Relaxed surfaces of Tc3WAlMo2 (P4/mmm)

Miller indices refer to the conventional cell with roughly a = 3.1 Å, c = 21.6 Å. A slab's termination, or an adsorbate's site, needn't be the most stable one. Unless it was free, the lattice is the bulk crystal's, which may come from another functional.

A (001) slab (2 Al, 4 Mo, 6 Tc and 2 W atoms), relaxed in r2SCAN with the first 8 atoms held:
14
Lattice="3.1071 0 0 0 3.1071 0 0 0 34.7276" pbc="T T F"
W 1.554 1.554 12.02
Tc 0 0 13.444
Al 1.554 1.554 15.015
Tc 0 0 16.563
Mo 1.554 1.554 18.009
Mo 0 0 19.629
Tc 1.554 1.554 21.186
Mo 0 0 22.744
Tc 0 0 7.473
W 1.554 1.554 8.772
Tc 0 0 10.416
Mo 1.554 1.554 24.324
Tc 0 0 25.861
Al 1.554 1.554 27.207

A (001) slab (2 Al, 4 Mo, 6 Tc and 2 W atoms), relaxed in r2SCAN with the first 8 atoms held:
14
Lattice="3.1071 0 0 0 3.1071 0 0 0 34.7499" pbc="T T F"
Tc 0 0 11.978
W 1.554 1.554 13.59
Tc 0 0 15.015
Al 1.554 1.554 16.585
Tc 0 0 18.133
Mo 1.554 1.554 19.58
Mo 0 0 21.199
Tc 1.554 1.554 22.756
Al 1.554 1.554 7.536
Tc 0 0 8.877
W 1.554 1.554 10.418
Mo 0 0 24.322
Mo 1.554 1.554 25.969
Tc 0 0 27.255

A (110) slab (10 Al, 20 Mo, 30 Tc and 10 W atoms), relaxed in r2SCAN:
70
Lattice="4.3942 0 0 0 21.558 0 0 0 23.5283" pbc="T T F"
Al 2.197 4.579 7.252
Al 2.197 16.979 7.252
W 2.197 1.612 7.404
Mo 2.197 7.55 7.392
Mo 0 9.202 7.417
Mo 0 12.356 7.417
Mo 2.197 14.008 7.392
W 2.197 19.946 7.404
Tc 0 0 7.521
Tc 0 3.06 7.473
Tc 0 6.142 7.507
Tc 2.197 10.779 7.539
Tc 0 15.416 7.507
Tc 0 18.498 7.473
W 0 1.61 9.518
Mo 0 7.601 9.527
Mo 2.197 9.206 9.521
Mo 2.197 12.352 9.521
Mo 0 13.957 9.527
W 0 19.948 9.518
Tc 2.197 0 9.558
Tc 2.197 3.034 9.577
Al 0 4.584 9.635
Tc 2.197 6.153 9.577
Tc 0 10.779 9.579
Tc 2.197 15.405 9.577
Al 0 16.974 9.635
Tc 2.197 18.524 9.577
Tc 0 0 11.764
W 2.197 1.594 11.764
Tc 0 3.032 11.764
Al 2.197 4.59 11.764
Tc 0 6.167 11.764
Mo 2.197 7.606 11.764
Mo 0 9.22 11.764
Tc 2.197 10.779 11.764
Mo 0 12.338 11.764
Mo 2.197 13.952 11.764
Tc 0 15.391 11.764
Al 2.197 16.968 11.764
Tc 0 18.526 11.764
W 2.197 19.964 11.764
Al 0 4.584 13.893
Tc 0 10.779 13.95
Al 0 16.974 13.893
Tc 2.197 0 13.971
W 0 1.61 14.01
Tc 2.197 3.034 13.951
Tc 2.197 6.153 13.951
Mo 0 7.601 14.001
Mo 2.197 9.206 14.008
Mo 2.197 12.352 14.008
Mo 0 13.957 14.001
Tc 2.197 15.405 13.951
Tc 2.197 18.524 13.951
W 0 19.948 14.01
Tc 0 0 16.008
Tc 0 6.142 16.022
Tc 2.197 10.779 15.989
Tc 0 15.416 16.022
W 2.197 1.612 16.124
Tc 0 3.06 16.055
Mo 2.197 7.55 16.136
Mo 0 9.202 16.111
Mo 0 12.356 16.111
Mo 2.197 14.008 16.136
Tc 0 18.498 16.055
W 2.197 19.946 16.124
Al 2.197 4.579 16.276
Al 2.197 16.979 16.276

A (107) slab (10 Al, 20 Mo, 30 Tc and 10 W atoms), relaxed in r2SCAN:
70
Lattice="3.1071 0 0 0 30.6236 0 0 0 23.6273" pbc="T T F"
Mo 1.554 4.349 7.413
Mo 0 6.445 7.41
Mo 0 10.932 7.411
Mo 1.554 13.182 7.535
Tc 0 15.177 7.529
Al 1.554 17.394 7.481
Tc 0 19.666 7.521
W 1.554 21.83 7.456
Tc 0 23.965 7.528
Tc 0 28.271 7.486
Al 1.554 30.482 7.471
Tc 0 2.135 7.554
Tc 1.554 8.71 7.603
W 1.554 26.286 7.551
Mo 1.554 1.998 9.536
Mo 0 4.262 9.549
W 1.554 19.519 9.54
Tc 1.554 6.483 9.624
Mo 0 8.692 9.587
Mo 1.554 10.941 9.626
Tc 0 13.049 9.614
Tc 0 21.747 9.598
W 1.554 24.034 9.616
Tc 0 26.153 9.626
Al 1.554 15.229 9.685
Tc 0 17.398 9.685
Al 1.554 28.325 9.657
Tc 0 30.49 9.682
Mo 0 2.085 11.811
Tc 1.554 4.278 11.814
Mo 0 6.47 11.816
Mo 1.554 8.722 11.831
Tc 0 10.852 11.773
Al 1.554 13.055 11.811
W 1.554 17.359 11.798
Tc 0 19.59 11.814
W 1.554 21.82 11.829
Tc 0 23.929 11.763
Al 1.554 26.124 11.816
Mo 1.554 30.457 11.796
Tc 0 15.251 11.864
Tc 0 28.327 11.854
Tc 0 8.689 13.945
Tc 0 21.781 13.942
Al 1.554 23.951 13.942
Tc 1.554 2.072 14.003
Al 1.554 10.854 13.97
Tc 0 13.026 14.001
W 1.554 15.145 14.011
Tc 0 17.432 14.03
Tc 0 26.13 14.013
Mo 1.554 28.238 14.002
Mo 0 30.488 14.04
Mo 0 4.294 14.078
Mo 1.554 6.558 14.091
W 1.554 19.66 14.088
Tc 1.554 30.47 16.025
Tc 0 6.421 16.073
Tc 0 10.909 16.142
W 1.554 12.894 16.077
Tc 0 15.215 16.1
Tc 0 19.514 16.106
Al 1.554 21.786 16.146
Tc 0 24.002 16.098
Mo 1.554 25.997 16.093
Mo 0 2.11 16.218
Mo 1.554 4.206 16.214
Al 1.554 8.697 16.156
W 1.554 17.349 16.171
Mo 0 28.247 16.216

A (111) slab (10 Al, 20 Mo, 30 Tc and 10 W atoms), relaxed in r2SCAN with the first 26 atoms held:
70
Lattice="4.3942 0 0 2.1971 21.6696 0 0 0 25.5046" pbc="T T F"
Al 4.394 3.915 10.794
Tc 2.197 5.456 10.951
Mo 4.394 6.895 11.097
Mo 2.197 8.506 11.261
Tc 4.394 10.055 11.419
Mo 2.197 11.605 11.577
Mo 4.394 13.216 11.742
Tc 2.197 14.655 11.888
Al 4.394 16.195 12.045
Tc 2.197 17.757 12.204
W 4.394 19.174 12.349
Tc 2.197 20.779 12.512
W 2.197 0.714 12.676
Tc 4.394 2.13 12.82
Al 2.197 3.693 12.979
Tc 4.394 5.233 13.136
Mo 2.197 6.672 13.283
Mo 4.394 8.283 13.447
Tc 2.197 9.832 13.605
Mo 4.394 11.382 13.763
Mo 2.197 12.993 13.927
Tc 4.394 14.432 14.074
Al 2.197 15.972 14.231
Tc 4.394 17.534 14.39
W 2.197 18.951 14.535
Tc 4.394 20.556 14.698
Mo 4.394 13.894 7.504
Al 4.394 16.756 7.55
Tc 2.197 15.194 7.781
Tc 2.197 18.191 7.94
W 4.394 19.664 8.016
W 2.197 1.162 8.331
Tc 2.197 21.223 8.293
Tc 4.394 2.594 8.537
Al 2.197 4.144 8.472
Tc 4.394 5.7 8.897
Mo 2.197 7.091 8.961
Mo 4.394 8.777 9.164
Mo 4.394 11.889 9.281
Tc 2.197 10.265 9.409
Mo 2.197 13.393 9.517
Tc 4.394 14.915 9.727
Al 2.197 16.455 9.969
Tc 4.394 17.994 10.036
W 2.197 19.418 10.119
Tc 4.394 21.016 10.32
W 4.394 0.961 10.444
Tc 2.197 2.365 10.635
W 4.394 0.481 14.905
Tc 2.197 1.904 14.996
Al 4.394 3.432 15.089
Tc 2.197 4.975 15.316
Mo 4.394 6.405 15.502
Mo 2.197 8.011 15.663
Tc 4.394 9.644 15.752
Mo 2.197 11.205 16.062
Tc 2.197 14.168 16.136
Mo 4.394 12.76 16.157
Al 4.394 15.744 16.508
Tc 2.197 17.308 16.471
W 4.394 18.732 16.671
Tc 2.197 20.334 16.716
W 2.197 0.247 17.005
Tc 4.394 1.701 17.093
Tc 4.394 4.742 17.365
Al 2.197 3.186 17.475
Mo 2.197 6.124 17.646
Mo 4.394 7.699 17.742
Tc 2.197 9.282 17.739
Mo 4.394 10.706 17.969
